Relaxed structures: TiN(001) on La2SiO5(100) (X1 oxyorthosilicate structure)

The metal film is strained to fit the substrate, and the learned potential PET-MAD placed it. DFT then relaxed the substrate's upper half and the film's two nearest planes, with the rest of the film rigid.

The substrate's slab alone (16 La, 40 O and 8 Si atoms), relaxed in r2SCAN+rVV10:
64
Lattice="0 7.0313 0 -14.9259 0 0 0 0 26.6417" pbc="T T F"
O -14.473 2.082 5.517
O -7.01 2.082 5.517
O -9.521 3.376 5.5
O -2.059 3.376 5.5
O -11.643 5.598 5.518
O -4.18 5.598 5.518
O -9.131 6.892 5.501
O -1.668 6.892 5.501
La -11.868 3.272 5.561
La -4.406 3.272 5.561
La -14.246 6.788 5.561
La -6.784 6.788 5.561
Si -8.054 3.193 6.141
Si -0.591 3.193 6.141
Si -10.6 6.709 6.142
Si -3.137 6.709 6.142
O -11.616 1.001 6.192
O -4.153 1.001 6.192
O -14.501 4.517 6.192
O -7.038 4.517 6.192
O -8.333 2.943 7.774
O -0.87 2.943 7.774
O -12.096 3.306 7.823
O -4.633 3.306 7.823
O -10.321 6.459 7.774
O -2.858 6.459 7.774
O -14.023 6.822 7.823
O -6.56 6.822 7.823
La -12.117 0.99 8.697
La -4.654 0.99 8.697
La -14.003 4.506 8.697
La -6.54 4.506 8.697
La -8.4 0.771 8.993
La -0.937 0.771 8.993
La -10.256 4.287 8.993
La -2.793 4.287 8.993
O -10.302 1.939 9.839
O -2.839 1.939 9.839
O -8.354 5.455 9.84
O -0.891 5.455 9.84
O -14.054 2.285 9.889
O -6.591 2.285 9.889
O -12.064 5.801 9.889
O -4.602 5.801 9.889
O -7.891 0.739 11.488
O -0.428 0.739 11.488
Si -14.332 2.057 11.528
Si -6.869 2.057 11.528
O -10.765 4.254 11.488
O -3.302 4.254 11.488
Si -11.788 5.573 11.527
Si -4.325 5.573 11.527
La -10.529 1.978 12.107
La -3.066 1.978 12.107
O -7.908 3.179 12.135
O -0.445 3.179 12.135
La -8.128 5.493 12.108
La -0.665 5.493 12.108
O -10.749 6.694 12.134
O -3.286 6.694 12.134
O -12.87 1.883 12.179
O -5.407 1.883 12.179
O -13.25 5.398 12.178
O -5.787 5.398 12.178

The strained film alone (48 N and 48 Ti atoms), relaxed in r2SCAN+rVV10:
96
Lattice="0 7.0313 0 -14.9259 0 0 0 0 26.6417" pbc="T T F"
N -0.83 0.153 14.335
N -7.049 0.739 14.335
N -13.268 1.325 14.335
N -4.561 1.911 14.335
N -10.78 2.497 14.335
N -2.074 3.083 14.335
N -8.293 3.669 14.335
N -14.512 4.255 14.335
N -5.805 4.841 14.335
N -12.024 5.427 14.335
N -3.317 6.013 14.335
N -9.537 6.599 14.335
Ti -11.402 0.446 14.486
Ti -2.695 1.032 14.486
Ti -8.915 1.618 14.486
Ti -0.208 2.204 14.486
Ti -6.427 2.79 14.486
Ti -12.646 3.376 14.486
Ti -3.939 3.962 14.486
Ti -10.158 4.548 14.486
Ti -1.452 5.134 14.486
Ti -7.671 5.72 14.486
Ti -13.89 6.306 14.486
Ti -5.183 6.892 14.486
Ti -0.83 0.153 16.5
N -11.402 0.446 16.476
Ti -7.049 0.739 16.5
N -2.695 1.032 16.476
Ti -13.268 1.325 16.5
N -8.914 1.618 16.476
Ti -4.561 1.911 16.5
N -0.208 2.204 16.476
Ti -10.78 2.497 16.5
N -6.427 2.79 16.476
Ti -2.074 3.083 16.5
N -12.646 3.376 16.476
Ti -8.293 3.669 16.5
N -3.939 3.962 16.476
Ti -14.512 4.255 16.5
N -10.158 4.548 16.476
Ti -5.805 4.841 16.5
N -1.452 5.134 16.476
Ti -12.024 5.427 16.5
N -7.671 5.72 16.476
Ti -3.317 6.013 16.5
N -13.89 6.306 16.476
Ti -9.537 6.599 16.5
N -5.183 6.892 16.476
N -0.83 0.153 18.604
Ti -11.402 0.446 18.604
N -7.049 0.739 18.604
Ti -2.695 1.032 18.604
N -13.268 1.325 18.604
Ti -8.914 1.618 18.604
N -4.561 1.911 18.604
Ti -0.208 2.204 18.604
N -10.78 2.497 18.604
Ti -6.427 2.79 18.604
N -2.074 3.083 18.604
Ti -12.646 3.376 18.604
N -8.293 3.669 18.604
Ti -3.939 3.962 18.604
N -14.512 4.255 18.604
Ti -10.158 4.548 18.604
N -5.805 4.841 18.604
Ti -1.452 5.134 18.604
N -12.024 5.427 18.604
Ti -7.671 5.72 18.604
N -3.317 6.013 18.604
Ti -13.89 6.306 18.604
N -9.537 6.598 18.604
Ti -5.183 6.891 18.604
Ti -0.83 0.153 20.716
N -11.402 0.446 20.716
Ti -7.049 0.739 20.716
N -2.695 1.032 20.716
Ti -13.268 1.325 20.716
N -8.914 1.618 20.716
Ti -4.561 1.911 20.716
N -0.208 2.204 20.716
Ti -10.78 2.497 20.716
N -6.427 2.79 20.716
Ti -2.074 3.083 20.716
N -12.646 3.376 20.716
Ti -8.293 3.669 20.716
N -3.939 3.962 20.716
Ti -14.512 4.255 20.716
N -10.158 4.548 20.716
Ti -5.805 4.841 20.716
N -1.452 5.134 20.716
Ti -12.024 5.427 20.716
N -7.671 5.72 20.716
Ti -3.317 6.013 20.716
N -13.89 6.306 20.716
Ti -9.537 6.598 20.716
N -5.183 6.891 20.716
